Relaxed surfaces of VAsO5 (P4/n)

Miller indices refer to the conventional cell with roughly a = 6.2 Å, c = 4.3 Å. A slab's termination, or an adsorbate's site, needn't be the most stable one. Unless it was free, the lattice is the bulk crystal's, which may come from another functional.

A (001) slab (6 As, 30 O and 6 V atoms), relaxed in r2SCAN+rVV10:
42
Lattice="6.1355 0 0 0 6.1355 0 0 0 29.0246" pbc="T T F"
O 1.534 1.534 7.322
V 1.534 1.534 8.872
O 3.328 1.051 9.229
O 5.875 2.017 9.229
O 2.017 3.328 9.229
O 1.051 5.875 9.229
As 4.602 1.534 10.204
As 1.534 4.602 10.204
O 5.059 0.232 11.174
O 4.145 2.836 11.174
O 0.232 4.145 11.174
O 2.836 5.059 11.174
O 1.534 1.534 11.603
V 4.602 4.602 11.593
V 1.534 1.534 13.181
O 4.602 4.602 13.174
O 3.317 1.078 13.532
O 5.887 1.99 13.532
O 1.99 3.317 13.532
O 1.078 5.887 13.532
As 4.602 1.534 14.512
As 1.534 4.602 14.512
O 5.058 0.249 15.492
O 4.145 2.819 15.492
O 0.249 4.145 15.492
O 2.819 5.058 15.492
V 4.602 4.602 15.844
O 1.534 1.534 15.851
V 1.534 1.534 17.431
O 4.602 4.602 17.421
O 3.299 1.077 17.851
O 5.904 1.991 17.851
O 1.991 3.299 17.851
O 1.077 5.904 17.851
As 4.602 1.534 18.82
As 1.534 4.602 18.82
O 5.085 0.26 19.796
O 4.119 2.808 19.796
O 0.26 4.119 19.796
O 2.808 5.085 19.796
V 4.602 4.602 20.153
O 4.602 4.602 21.703

A (001) slab (10 As, 50 O and 10 V atoms), relaxed in r2SCAN+rVV10 with the first 26 atoms held:
70
Lattice="6.1355 0 0 0 6.1355 0 0 0 37.6625" pbc="T T F"
O 5.054 0.245 15.488
O 4.149 2.822 15.488
O 0.245 4.149 15.488
O 2.822 5.054 15.488
V 4.602 4.602 15.849
O 1.534 1.534 15.918
O 4.602 4.602 17.426
V 1.534 1.534 17.495
O 3.313 1.082 17.856
O 5.89 1.986 17.856
O 1.986 3.313 17.856
O 1.082 5.89 17.856
As 4.602 1.534 18.831
As 1.534 4.602 18.831
O 5.054 0.245 19.807
O 4.149 2.822 19.807
O 0.245 4.149 19.807
O 2.822 5.054 19.807
O 1.534 1.534 20.237
V 4.602 4.602 20.168
O 4.602 4.602 21.745
V 1.534 1.534 21.814
O 3.313 1.082 22.175
O 5.89 1.986 22.175
O 1.986 3.313 22.175
O 1.082 5.89 22.175
O 1.534 1.534 7.322
V 1.534 1.534 8.872
O 3.328 1.051 9.23
O 5.875 2.017 9.23
O 2.017 3.328 9.23
O 1.051 5.875 9.23
As 4.602 1.534 10.206
As 1.534 4.602 10.206
O 5.059 0.232 11.175
O 4.144 2.836 11.175
O 0.232 4.144 11.175
O 2.836 5.059 11.175
O 1.534 1.534 11.598
V 4.602 4.602 11.593
V 1.534 1.534 13.175
O 4.602 4.602 13.172
O 3.314 1.079 13.534
O 5.889 1.989 13.534
O 1.989 3.314 13.534
O 1.079 5.889 13.534
As 4.602 1.534 14.512
As 1.534 4.602 14.512
As 4.602 1.534 23.15
As 1.534 4.602 23.15
O 5.057 0.247 24.129
O 4.147 2.821 24.129
O 0.247 4.147 24.129
O 2.821 5.057 24.129
O 1.534 1.534 24.49
V 4.602 4.602 24.487
V 1.534 1.534 26.07
O 4.602 4.602 26.065
O 3.3 1.076 26.487
O 5.903 1.991 26.487
O 1.991 3.3 26.487
O 1.076 5.903 26.487
As 4.602 1.534 27.457
As 1.534 4.602 27.457
O 5.084 0.26 28.432
O 4.119 2.808 28.432
O 0.26 4.119 28.432
O 2.808 5.084 28.432
V 4.602 4.602 28.791
O 4.602 4.602 30.341
